Relaxed structures from a DFT study of Ti on Pt's site at the 1/2⟨110⟩ 60° dislocation in Pt (Fm-3m)

They can include metastable forms and reference structures, such as a clean host or a free molecule. Learned potentials proposed many of the starting structures, and made any amorphous part.

The defect in the dipole's cell (Pt629Ti), relaxed in PBEsol with the first 426 atoms held:
630
Lattice="42.2779 0 -0.6929 1.1936 27.1104 0.6847 0 0 8.3149" pbc="T T T"
Pt 24.826 0.915 -0.37
Pt 29.762 0.766 -0.285
Pt 19.886 1.14 -0.294
Pt 26.504 3.087 -0.287
Pt 14.929 1.365 -0.198
Pt 28.166 5.28 -0.194
Pt 23.306 5.441 -0.23
Pt 25.012 7.633 -0.173
Pt 31.406 2.979 -0.138
Pt 41.211 3.319 -0.053
Pt 33.006 5.25 -0.098
Pt 37.839 5.403 -0.083
Pt 29.799 7.508 -0.136
Pt 26.667 9.852 -0.117
Pt 28.278 12.093 -0.078
Pt 34.724 0.798 -0.013
Pt 39.685 1.034 0.012
Pt 36.293 3.096 -0.031
Pt 23.578 12.271 -0.046
Pt 25.168 14.496 0.01
Pt 20.491 14.74 0.061
Pt 26.767 16.726 0.053
Pt 22.11 16.962 0.119
Pt 6.497 8.136 0.16
Pt 23.827 19.183 0.162
Pt 19.104 19.406 0.208
Pt 25.807 21.382 0.175
Pt 20.867 21.591 0.25
Pt 27.601 23.53 0.167
Pt 29.29 25.69 0.233
Pt 22.611 23.738 0.27
Pt 24.325 25.874 0.278
Pt 19.376 26.111 0.375
Pt 3.902 3.552 0.641
Pt 0.425 5.613 0.55
Pt 2.385 1.282 0.67
Pt 5.384 5.79 0.67
Pt 7.409 1.505 0.841
Pt 27.291 0.828 1.023
Pt 22.359 1.022 1.047
Pt 17.409 1.259 1.143
Pt 24.053 3.176 1.091
Pt 12.444 1.446 1.191
Pt 28.954 3.017 1.151
Pt 19.124 3.394 1.151
Pt 9.064 3.68 1.159
Pt 30.59 5.237 1.244
Pt 25.738 5.352 1.16
Pt 20.866 5.542 1.173
Pt 15.929 5.752 1.247
Pt 27.405 7.556 1.227
Pt 22.625 7.728 1.214
Pt 32.248 0.738 1.261
Pt 33.849 3.011 1.324
Pt 14.135 3.605 1.255
Pt 35.419 5.313 1.308
Pt 40.266 5.507 1.277
Pt 10.762 5.854 1.346
Pt 32.19 7.507 1.269
Pt 17.899 7.949 1.26
Pt 13.284 8.148 1.343
Pt 29.034 9.793 1.27
Pt 24.306 9.941 1.27
Pt 19.616 10.17 1.302
Pt 25.925 12.167 1.324
Pt 37.2 0.908 1.405
Pt 42.171 1.156 1.377
Pt 38.747 3.204 1.353
Pt 8.763 8.133 1.436
Pt 14.958 10.408 1.369
Pt 21.236 12.392 1.36
Pt 16.558 12.638 1.411
Pt 27.513 14.403 1.367
Pt 22.828 14.614 1.423
Pt 7.009 26.345 1.436
Pt 10.299 10.499 1.458
Pt 11.866 12.784 1.473
Pt 18.149 14.861 1.467
Pt 13.451 15.044 1.499
Pt 8.742 15.061 1.545
Pt 24.44 16.837 1.476
Pt 19.773 17.083 1.526
Pt 15.062 17.283 1.539
Pt 10.327 17.362 1.539
Pt 26.149 19.072 1.509
Pt 7.154 19.589 1.536
Pt 8.726 21.892 1.52
Pt 5.439 24.047 1.453
Pt 5.625 10.413 1.583
Pt 7.17 12.741 1.56
Pt 21.477 19.298 1.577
Pt 16.719 19.502 1.596
Pt 11.931 19.631 1.558
Pt 23.322 21.483 1.603
Pt 13.566 21.857 1.617
Pt 25.098 23.625 1.606
Pt 10.327 24.161 1.561
Pt 26.805 25.769 1.621
Pt 4.186 8.041 1.68
Pt 18.426 21.693 1.653
Pt 20.14 23.853 1.695
Pt 15.229 24.049 1.711
Pt 21.849 25.993 1.715
Pt 11.971 26.372 1.709
Pt 16.908 26.219 1.792
Pt 2.878 5.714 1.933
Pt 1.406 3.435 2.005
Pt 4.893 1.414 2.082
Pt 6.46 3.672 2.175
Pt 24.826 0.915 2.402
Pt 29.762 0.766 2.487
Pt 19.886 1.14 2.478
Pt 9.943 1.492 2.474
Pt 26.504 3.087 2.484
Pt 21.594 3.28 2.498
Pt 23.306 5.441 2.541
Pt 14.929 1.365 2.573
Pt 31.406 2.979 2.634
Pt 16.637 3.508 2.587
Pt 28.166 5.28 2.577
Pt 18.411 5.65 2.59
Pt 8.079 5.824 2.644
Pt 29.799 7.508 2.636
Pt 25.012 7.633 2.599
Pt 20.252 7.835 2.617
Pt 36.293 3.096 2.741
Pt 41.211 3.319 2.719
Pt 11.615 3.668 2.662
Pt 33.006 5.25 2.674
Pt 37.839 5.403 2.688
Pt 13.394 5.828 2.683
Pt 15.576 8.061 2.684
Pt 26.667 9.852 2.654
Pt 21.955 10.049 2.667
Pt 17.285 10.295 2.717
Pt 28.278 12.093 2.694
Pt 23.578 12.271 2.726
Pt 34.724 0.798 2.759
Pt 39.685 1.034 2.783
Pt 11.017 8.177 2.773
Pt 12.629 10.482 2.798
Pt 18.898 12.518 2.77
Pt 14.214 12.732 2.826
Pt 25.168 14.496 2.782
Pt 20.491 14.74 2.833
Pt 26.767 16.726 2.824
Pt 4.534 26.236 2.789
Pt 6.497 8.136 2.932
Pt 7.97 10.47 2.898
Pt 9.519 12.784 2.899
Pt 15.803 14.967 2.87
Pt 11.096 15.078 2.904
Pt 22.11 16.962 2.891
Pt 17.423 17.193 2.923
Pt 7.96 17.331 2.938
Pt 12.695 17.344 2.923
Pt 23.827 19.183 2.934
Pt 9.541 19.634 2.925
Pt 25.807 21.382 2.947
Pt 6.312 21.83 2.886
Pt 11.142 21.902 2.95
Pt 27.601 23.53 2.939
Pt 7.883 24.131 2.87
Pt 9.486 26.403 2.935
Pt 19.104 19.406 2.98
Pt 14.325 19.58 2.967
Pt 20.867 21.591 3.021
Pt 15.994 21.783 3.035
Pt 22.611 23.738 3.042
Pt 12.779 24.121 3.044
Pt 29.29 25.69 3.004
Pt 24.325 25.874 3.05
Pt 17.681 23.958 3.103
Pt 19.376 26.111 3.147
Pt 14.443 26.308 3.173
Pt 0.425 5.613 3.322
Pt 2.385 1.282 3.441
Pt 3.902 3.552 3.412
Pt 5.385 5.79 3.442
Pt 7.409 1.505 3.613
Pt 27.291 0.828 3.794
Pt 22.359 1.022 3.818
Pt 17.409 1.259 3.915
Pt 28.954 3.017 3.923
Pt 24.053 3.176 3.863
Pt 19.124 3.394 3.923
Pt 9.064 3.68 3.931
Pt 25.738 5.352 3.931
Pt 20.866 5.543 3.944
Pt 32.248 0.738 4.032
Pt 12.444 1.446 3.963
Pt 14.135 3.605 4.027
Pt 30.59 5.237 4.016
Pt 40.266 5.507 4.048
Pt 15.929 5.752 4.018
Pt 32.19 7.507 4.04
Pt 27.405 7.556 3.998
Pt 22.625 7.728 3.986
Pt 17.9 7.949 4.032
Pt 29.034 9.793 4.042
Pt 24.306 9.941 4.042
Pt 42.171 1.156 4.149
Pt 33.849 3.011 4.096
Pt 38.747 3.204 4.125
Pt 35.419 5.313 4.079
Pt 10.763 5.854 4.118
Pt 13.284 8.148 4.114
Pt 19.616 10.17 4.074
Pt 14.958 10.408 4.14
Pt 25.925 12.167 4.095
Pt 21.236 12.392 4.132
Pt 27.513 14.403 4.139
Pt 37.2 0.908 4.177
Pt 8.763 8.133 4.208
Pt 10.299 10.499 4.23
Pt 16.558 12.638 4.183
Pt 11.866 12.784 4.245
Pt 22.828 14.614 4.195
Pt 18.149 14.861 4.239
Pt 24.44 16.837 4.247
Pt 5.439 24.047 4.225
Pt 7.009 26.345 4.208
Pt 7.17 12.741 4.331
Pt 13.451 15.044 4.271
Pt 8.742 15.061 4.316
Pt 19.773 17.083 4.298
Pt 15.062 17.283 4.311
Pt 10.327 17.362 4.311
Pt 26.149 19.072 4.281
Pt 21.477 19.298 4.349
Pt 7.153 19.589 4.308
Pt 11.931 19.631 4.33
Pt 8.726 21.892 4.292
Pt 10.327 24.161 4.332
Pt 5.625 10.413 4.355
Pt 16.719 19.502 4.367
Pt 23.322 21.483 4.375
Pt 18.426 21.693 4.425
Pt 13.566 21.857 4.389
Pt 25.097 23.625 4.377
Pt 26.805 25.769 4.392
Pt 4.186 8.041 4.452
Pt 20.14 23.853 4.467
Pt 15.229 24.049 4.482
Pt 21.849 25.992 4.487
Pt 11.971 26.372 4.48
Pt 16.908 26.219 4.564
Pt 2.878 5.714 4.705
Pt 1.406 3.435 4.777
Pt 4.894 1.414 4.854
Pt 6.46 3.672 4.947
Pt 24.826 0.915 5.174
Pt 19.886 1.14 5.25
Pt 9.943 1.492 5.246
Pt 29.762 0.766 5.259
Pt 14.929 1.365 5.345
Pt 26.504 3.087 5.256
Pt 21.594 3.28 5.27
Pt 28.166 5.28 5.349
Pt 23.306 5.441 5.313
Pt 31.406 2.979 5.406
Pt 16.638 3.508 5.359
Pt 11.615 3.668 5.433
Pt 33.006 5.25 5.445
Pt 18.412 5.65 5.362
Pt 8.079 5.824 5.416
Pt 29.799 7.508 5.408
Pt 25.012 7.633 5.37
Pt 20.252 7.835 5.389
Pt 26.667 9.852 5.426
Pt 21.955 10.049 5.439
Pt 34.724 0.798 5.53
Pt 36.293 3.096 5.513
Pt 41.211 3.319 5.491
Pt 37.839 5.403 5.46
Pt 13.394 5.828 5.455
Pt 15.576 8.061 5.456
Pt 11.017 8.177 5.545
Pt 17.285 10.295 5.489
Pt 28.278 12.093 5.466
Pt 23.578 12.271 5.498
Pt 18.898 12.518 5.542
Pt 39.685 1.034 5.555
Pt 12.629 10.482 5.569
Pt 14.214 12.732 5.597
Pt 25.168 14.495 5.554
Pt 20.491 14.74 5.604
Pt 15.803 14.967 5.641
Pt 26.767 16.726 5.596
Pt 7.883 24.131 5.642
Pt 4.534 26.236 5.56
Pt 6.497 8.136 5.703
Pt 7.97 10.47 5.67
Pt 9.519 12.784 5.67
Pt 11.096 15.078 5.675
Pt 22.11 16.962 5.663
Pt 17.423 17.193 5.695
Pt 7.96 17.331 5.71
Pt 12.695 17.344 5.695
Pt 23.827 19.183 5.705
Pt 9.541 19.634 5.697
Pt 14.325 19.58 5.739
Pt 25.806 21.382 5.718
Pt 6.312 21.83 5.658
Pt 11.142 21.902 5.722
Pt 27.6 23.529 5.711
Pt 9.486 26.403 5.706
Pt 19.104 19.406 5.751
Pt 20.867 21.591 5.793
Pt 15.994 21.783 5.807
Pt 22.61 23.738 5.813
Pt 12.779 24.121 5.815
Pt 29.29 25.69 5.776
Pt 24.325 25.874 5.822
Pt 17.68 23.958 5.875
Pt 19.376 26.111 5.919
Pt 14.443 26.308 5.944
Pt 0.425 5.613 6.093
Pt 2.385 1.282 6.213
Pt 3.902 3.552 6.184
Pt 5.385 5.79 6.213
Pt 7.409 1.505 6.384
Pt 27.291 0.828 6.566
Pt 22.359 1.022 6.59
Pt 24.053 3.176 6.634
Pt 17.409 1.259 6.687
Pt 12.444 1.446 6.735
Pt 28.954 3.017 6.695
Pt 19.124 3.394 6.695
Pt 9.064 3.68 6.702
Pt 25.738 5.352 6.703
Pt 20.866 5.543 6.716
Pt 32.248 0.738 6.804
Pt 14.135 3.605 6.798
Pt 30.59 5.237 6.788
Pt 40.266 5.507 6.82
Pt 15.929 5.752 6.79
Pt 32.19 7.507 6.812
Pt 27.405 7.556 6.77
Pt 22.625 7.728 6.758
Pt 17.9 7.949 6.803
Pt 29.034 9.793 6.814
Pt 24.306 9.941 6.814
Pt 19.616 10.17 6.846
Pt 37.2 0.908 6.948
Pt 42.171 1.156 6.921
Pt 33.849 3.011 6.867
Pt 38.747 3.204 6.897
Pt 35.419 5.313 6.851
Pt 10.762 5.854 6.889
Pt 13.284 8.148 6.886
Pt 14.958 10.408 6.912
Pt 25.925 12.167 6.867
Pt 21.236 12.392 6.904
Pt 27.513 14.403 6.911
Pt 8.763 8.133 6.98
Pt 10.299 10.499 7.002
Pt 16.558 12.638 6.954
Pt 11.866 12.784 7.017
Pt 22.828 14.614 6.966
Pt 18.149 14.861 7.011
Pt 13.451 15.044 7.042
Pt 24.44 16.837 7.019
Pt 5.439 24.047 6.996
Pt 7.009 26.345 6.979
Pt 5.625 10.413 7.126
Pt 7.17 12.741 7.103
Pt 8.742 15.061 7.088
Pt 19.773 17.083 7.07
Pt 15.062 17.283 7.083
Pt 10.327 17.362 7.083
Pt 26.149 19.072 7.053
Pt 21.477 19.298 7.12
Pt 16.719 19.502 7.139
Pt 7.153 19.589 7.08
Pt 11.931 19.631 7.101
Pt 23.322 21.483 7.147
Pt 8.726 21.892 7.063
Pt 25.097 23.625 7.149
Pt 10.327 24.161 7.104
Pt 4.186 8.041 7.224
Pt 18.426 21.693 7.196
Pt 13.566 21.857 7.16
Pt 20.14 23.853 7.239
Pt 26.805 25.769 7.164
Pt 15.229 24.049 7.254
Pt 21.849 25.992 7.259
Pt 16.908 26.219 7.336
Pt 11.971 26.372 7.252
Pt 1.406 3.435 7.549
Pt 2.878 5.714 7.477
Pt 4.893 1.414 7.625
Pt 6.46 3.672 7.718
Pt 9.943 1.492 8.018
Pt 21.594 3.28 8.042
Pt 16.637 3.508 8.131
Pt 18.411 5.65 8.134
Pt 11.615 3.668 8.205
Pt 8.079 5.824 8.187
Pt 13.393 5.828 8.227
Pt 20.252 7.835 8.16
Pt 15.576 8.061 8.227
Pt 21.955 10.049 8.211
Pt 11.017 8.177 8.317
Pt 17.285 10.295 8.261
Pt 12.629 10.482 8.341
Pt 18.898 12.518 8.314
Pt 4.533 26.236 8.332
Pt 7.97 10.47 8.442
Pt 14.214 12.732 8.369
Pt 9.519 12.784 8.442
Pt 15.803 14.967 8.413
Pt 11.096 15.078 8.447
Pt 6.312 21.83 8.429
Pt 7.883 24.131 8.414
Pt 17.423 17.193 8.467
Pt 7.96 17.331 8.482
Pt 12.695 17.344 8.467
Pt 9.541 19.634 8.468
Pt 14.325 19.58 8.511
Pt 11.142 21.902 8.493
Pt 9.485 26.403 8.478
Pt 15.994 21.783 8.578
Pt 17.68 23.958 8.647
Pt 12.779 24.121 8.587
Pt 14.443 26.308 8.716
Pt 40.858 10.078 -0.262
Pt 42.398 12.441 -0.337
Pt 39.348 7.731 -0.168
Pt 36.136 9.886 -0.16
Pt 37.701 12.249 -0.212
Pt 39.253 14.633 -0.243
Pt 36.126 16.736 -0.155
Pt 34.578 7.553 -0.115
Pt 31.402 9.778 -0.118
Pt 32.99 12.081 -0.124
Pt 29.863 14.354 -0.052
Pt 34.567 14.411 -0.142
Pt 31.426 16.642 -0.036
Pt 32.965 19.003 -0.022
Pt 28.441 18.99 0.078
Pt 30.988 21.286 0.074
Pt 3.283 10.302 0.277
Pt 32.677 23.462 0.27
Pt 1.832 7.935 0.398
Pt 34.328 25.636 0.585
Pt 36.366 21.341 0.759
Pt 37.838 23.585 0.786
Pt 42.809 23.833 0.78
Pt 39.349 25.861 0.753
Pt 41.312 21.537 0.872
Pt 39.879 19.167 1.04
Pt 40.05 12.354 1.114
Pt 41.617 14.7 1.061
Ti 38.431 16.848 1.127
Pt 41.732 7.831 1.163
Pt 38.499 9.988 1.181
Pt 35.342 12.14 1.223
Pt 36.93 14.525 1.183
Pt 36.964 7.637 1.253
Pt 33.767 9.806 1.255
Pt 30.635 12.062 1.288
Pt 32.215 14.359 1.291
Pt 33.763 16.676 1.289
Pt 35.229 19.012 1.259
Pt 29.096 16.656 1.395
Pt 30.709 18.965 1.417
Pt 2.05 26.111 1.41
Pt 28.348 21.31 1.509
Pt 3.888 21.738 1.505
Pt 30.123 23.471 1.533
Pt 4.032 14.919 1.631
Pt 5.594 17.264 1.579
Pt 2.371 19.412 1.593
Pt 33.665 21.317 1.557
Pt 0.936 10.184 1.743
Pt 2.465 12.558 1.68
Pt 0.855 17.063 1.686
Pt 31.792 25.648 1.723
Pt 35.28 23.471 2.021
Pt 36.843 25.728 2.114
Pt 41.839 25.988 2.124
Pt 40.326 23.705 2.189
Pt 42.263 19.305 2.344
Pt 38.852 21.414 2.27
Pt 42.397 12.441 2.44
Pt 40.753 16.956 2.431
Pt 40.859 10.078 2.506
Pt 39.259 14.635 2.492
Pt 37.56 19.066 2.502
Pt 39.348 7.731 2.601
Pt 36.137 9.888 2.61
Pt 32.991 12.083 2.646
Pt 37.703 12.255 2.554
Pt 34.567 14.412 2.626
Pt 36.125 16.735 2.578
Pt 34.579 7.554 2.657
Pt 31.403 9.779 2.654
Pt 29.863 14.354 2.717
Pt 31.425 16.642 2.731
Pt 28.441 18.99 2.849
Pt 32.965 19.005 2.755
Pt 30.983 21.286 2.846
Pt 2.988 23.939 2.841
Pt 4.764 19.512 2.938
Pt 1.461 21.634 2.917
Pt 3.283 10.302 3.048
Pt 4.816 12.664 3.001
Pt 6.387 15.004 2.967
Pt 3.229 17.173 3.008
Pt 32.676 23.462 3.04
Pt 1.681 14.815 3.08
Pt 1.832 7.935 3.168
Pt 34.324 25.64 3.354
Pt 36.325 21.364 3.53
Pt 39.347 25.86 3.524
Pt 41.303 21.529 3.646
Pt 37.831 23.588 3.558
Pt 42.798 23.823 3.553
Pt 41.603 14.707 3.832
Pt 39.899 19.21 3.808
Pt 41.734 7.824 3.932
Pt 40.053 12.323 3.892
Pt 38.447 16.843 3.866
Pt 36.964 7.636 4.023
Pt 33.772 9.813 4.025
Pt 38.501 9.978 3.95
Pt 35.346 12.145 3.992
Pt 36.913 14.486 3.957
Pt 35.24 18.996 4.021
Pt 30.634 12.061 4.059
Pt 32.208 14.357 4.063
Pt 33.742 16.671 4.069
Pt 29.091 16.656 4.165
Pt 30.708 18.964 4.188
Pt 2.048 26.11 4.182
Pt 5.598 17.265 4.349
Pt 28.345 21.309 4.281
Pt 33.656 21.316 4.329
Pt 3.889 21.739 4.276
Pt 30.121 23.47 4.304
Pt 4.033 14.919 4.402
Pt 2.378 19.414 4.364
Pt 0.936 10.182 4.515
Pt 2.466 12.556 4.453
Pt 0.877 17.067 4.464
Pt 31.791 25.648 4.495
Pt 35.267 23.486 4.8
Pt 36.842 25.731 4.885
Pt 41.838 25.986 4.895
Pt 38.843 21.425 5.041
Pt 40.322 23.705 4.961
Pt 42.274 19.308 5.116
Pt 42.397 12.439 5.209
Pt 40.777 16.96 5.227
Pt 40.864 10.052 5.28
Pt 37.701 12.229 5.329
Pt 39.257 14.599 5.281
Pt 37.547 19.085 5.282
Pt 34.578 7.555 5.428
Pt 39.346 7.723 5.374
Pt 31.404 9.779 5.425
Pt 36.136 9.884 5.382
Pt 32.989 12.081 5.418
Pt 34.554 14.404 5.4
Pt 36.107 16.723 5.365
Pt 29.858 14.35 5.49
Pt 31.404 16.641 5.505
Pt 32.966 19.005 5.524
Pt 28.441 18.989 5.621
Pt 30.984 21.285 5.617
Pt 2.984 23.938 5.612
Pt 6.388 15.004 5.739
Pt 4.768 19.515 5.711
Pt 1.462 21.633 5.689
Pt 3.283 10.301 5.82
Pt 4.817 12.664 5.773
Pt 1.679 14.813 5.849
Pt 3.25 17.174 5.781
Pt 32.672 23.462 5.814
Pt 1.832 7.934 5.941
Pt 34.325 25.64 6.131
Pt 36.343 21.348 6.296
Pt 37.83 23.587 6.33
Pt 42.797 23.821 6.325
Pt 39.347 25.86 6.296
Pt 41.303 21.526 6.417
Pt 41.602 14.707 6.608
Pt 39.896 19.203 6.573
Pt 41.734 7.825 6.708
Pt 38.5 9.976 6.725
Pt 40.053 12.325 6.651
Pt 36.91 14.482 6.725
Pt 38.431 16.844 6.725
Pt 36.963 7.635 6.797
Pt 33.771 9.812 6.798
Pt 30.634 12.061 6.832
Pt 35.345 12.143 6.767
Pt 32.208 14.357 6.836
Pt 33.741 16.67 6.824
Pt 35.236 18.995 6.798
Pt 29.092 16.656 6.941
Pt 30.708 18.964 6.962
Pt 3.889 21.738 7.049
Pt 2.047 26.109 6.953
Pt 5.598 17.264 7.124
Pt 2.378 19.412 7.136
Pt 28.347 21.309 7.052
Pt 33.663 21.315 7.1
Pt 30.122 23.47 7.077
Pt 2.467 12.556 7.222
Pt 4.033 14.918 7.174
Pt 0.876 17.067 7.222
Pt 0.937 10.182 7.287
Pt 31.791 25.648 7.268
Pt 35.28 23.468 7.569
Pt 40.325 23.704 7.732
Pt 36.843 25.728 7.658
Pt 41.838 25.988 7.666
Pt 38.859 21.409 7.817
Pt 42.26 19.302 7.89
Pt 40.758 16.955 8.015
Pt 37.547 19.07 8.063
Pt 2.987 23.938 8.382
Pt 4.816 12.664 8.545
Pt 6.387 15.003 8.511
Pt 4.764 19.512 8.483
Pt 1.46 21.631 8.46
Pt 1.68 14.815 8.618
Pt 3.23 17.172 8.555
